Relaxed structures: Pm-3m CsBr(110) on P42/mmc PtS(101)

3 cells of CsBr(110) on 3 of PtS(101), with [1-11] along [10-1]; the film is strained by −0.3% and −4.8% in the plane and +1.7% along its normal. The learned potential PET-MAD placed the film on the substrate, for up to three pairs of terminations. DFT then relaxed up to 6 Å on each side of the interface, with the rest of the substrate held and the rest of the film rigid, and the same atoms of each slab alone.

The interface (18 Br, 18 Cs, 48 Pt and 48 S atoms), relaxed in r2SCAN+rVV10:
132
Lattice="0 7.0396 0 -10.4293 0 0 0 0 56" pbc="T T F"
S -6.953 3.448 7.501
S -3.477 3.448 7.501
S -0.001 3.448 7.501
Pt -8.692 2.14 8.293
Pt -5.215 2.14 8.293
Pt -1.739 2.14 8.293
Pt -10.427 5.553 8.309
Pt -6.95 5.553 8.309
Pt -3.474 5.553 8.309
S -6.952 0.762 8.957
S -3.476 0.762 8.957
S 0.001 0.762 8.957
S -10.428 5.122 10.512
S -6.951 5.122 10.512
S -3.475 5.122 10.512
Pt -6.953 0.27 11.231
Pt -3.476 0.27 11.231
Pt 0 0.27 11.231
Pt -8.689 3.781 11.227
Pt -5.213 3.781 11.227
Pt -1.736 3.781 11.227
S -10.428 2.452 11.988
S -6.951 2.452 11.988
S -3.475 2.452 11.988
S -6.953 6.826 13.493
S -3.476 6.826 13.493
S 0 6.826 13.493
Pt -6.953 1.975 14.249
Pt -3.476 1.975 14.249
Pt 0 1.975 14.249
Pt -8.691 5.495 14.249
Pt -5.215 5.495 14.249
Pt -1.738 5.495 14.249
S -6.953 4.164 15.005
S -3.476 4.164 15.005
S 0 4.164 15.005
S -6.953 1.503 16.516
S -3.476 1.503 16.516
S 0 1.503 16.516
Pt -8.691 0.172 17.272
Pt -5.215 0.172 17.272
Pt -1.738 0.172 17.272
Pt -6.953 3.692 17.272
Pt -3.476 3.692 17.272
Pt 0 3.692 17.272
S -6.953 5.881 18.028
S -3.476 5.881 18.028
S 0 5.881 18.028
S -6.953 3.22 19.539
S -3.476 3.22 19.539
S 0 3.22 19.539
Pt -8.691 1.889 20.295
Pt -5.215 1.889 20.295
Pt -1.738 1.889 20.295
Pt -6.953 5.409 20.295
Pt -3.476 5.409 20.295
Pt 0 5.409 20.295
S -6.953 0.558 21.051
S -3.476 0.558 21.051
S 0 0.558 21.051
S -6.953 4.937 22.562
S -3.476 4.937 22.562
S 0 4.937 22.562
Pt -6.953 0.086 23.318
Pt -3.476 0.086 23.318
Pt 0 0.086 23.318
Pt -8.691 3.606 23.318
Pt -5.215 3.606 23.318
Pt -1.738 3.606 23.318
S -6.953 2.275 24.074
S -3.476 2.275 24.074
S 0 2.275 24.074
S -6.955 6.675 25.595
S -3.465 6.658 25.601
S -0.013 6.659 25.602
Pt -10.425 1.813 26.349
Pt -6.954 1.819 26.344
Pt -3.483 1.813 26.347
Pt -1.739 5.328 26.426
Pt -8.69 5.357 26.423
Pt -5.218 5.354 26.415
S -10.4 3.981 27.148
S -6.955 3.995 27.064
S -3.509 3.981 27.147
S -6.959 1.298 28.601
S -3.44 1.285 28.583
S -0.033 1.284 28.587
Pt -8.7 6.935 29.205
Pt -5.207 6.933 29.195
Pt -1.74 6.92 29.193
Pt -6.953 3.537 29.255
Pt -3.255 3.505 29.342
Pt -0.226 3.496 29.337
S -6.958 5.642 29.985
S -3.467 5.662 30.066
S -0.012 5.652 30.074
Br -1.772 2.91 31.48
Cs -5.45 1.497 32.456
Cs -8.685 4.29 32.92
Cs -1.832 6.465 32.999
Br -8.892 0.783 33.155
Br -5.212 5.027 33.273
Br -3.55 0.669 35.983
Br -0.167 5.21 36.021
Cs -7.042 6.491 36.053
Cs -0.058 1.714 36.194
Br -7.099 2.956 36.199
Cs -3.662 4.138 36.225
Br -8.816 0.597 39.187
Cs -5.339 1.77 39.187
Br -1.863 2.943 39.187
Cs -8.816 4.117 39.187
Br -5.339 5.29 39.187
Cs -1.863 6.463 39.187
Br -3.601 0.597 42.259
Cs -0.125 1.77 42.259
Br -7.078 2.943 42.259
Cs -3.601 4.117 42.259
Br -0.125 5.29 42.259
Cs -7.078 6.463 42.259
Cs -5.331 1.779 45.335
Cs -8.807 4.126 45.335
Cs -1.854 6.472 45.335
Br -8.815 0.606 45.353
Br -1.862 2.953 45.353
Br -5.339 5.299 45.353
Br -3.601 0.599 48.421
Cs -0.121 1.772 48.4
Br -7.077 2.945 48.421
Cs -3.597 4.119 48.4
Br -0.124 5.292 48.421
Cs -7.074 6.465 48.4

The strained slab of Pm-3m CsBr(110) alone (18 Br and 18 Cs atoms), relaxed in r2SCAN+rVV10:
36
Lattice="0 7.0396 0 -10.4293 0 0 0 0 28.8" pbc="T T F"
Br -8.822 0.586 6.707
Cs -5.344 1.759 6.714
Br -1.869 2.932 6.707
Cs -8.82 4.105 6.714
Br -5.346 5.279 6.707
Cs -1.868 6.452 6.714
Br -3.606 0.586 9.777
Cs -0.13 1.759 9.787
Br -7.083 2.932 9.777
Cs -3.606 4.105 9.787
Br -0.13 5.279 9.777
Cs -7.083 6.452 9.787
Br -8.821 0.585 12.859
Cs -5.345 1.758 12.859
Br -1.868 2.931 12.859
Cs -8.821 4.104 12.859
Br -5.345 5.278 12.859
Cs -1.868 6.451 12.859
Br -3.606 0.585 15.931
Cs -0.13 1.758 15.931
Br -7.083 2.931 15.931
Cs -3.606 4.104 15.931
Br -0.13 5.278 15.931
Cs -7.083 6.451 15.931
Br -8.82 0.594 19.025
Cs -5.336 1.767 19.007
Br -1.868 2.941 19.025
Cs -8.813 4.114 19.007
Br -5.344 5.287 19.025
Cs -1.86 6.46 19.007
Br -3.606 0.587 22.093
Cs -0.126 1.76 22.072
Br -7.083 2.933 22.093
Cs -3.602 4.107 22.072
Br -0.13 5.28 22.093
Cs -7.079 6.453 22.072
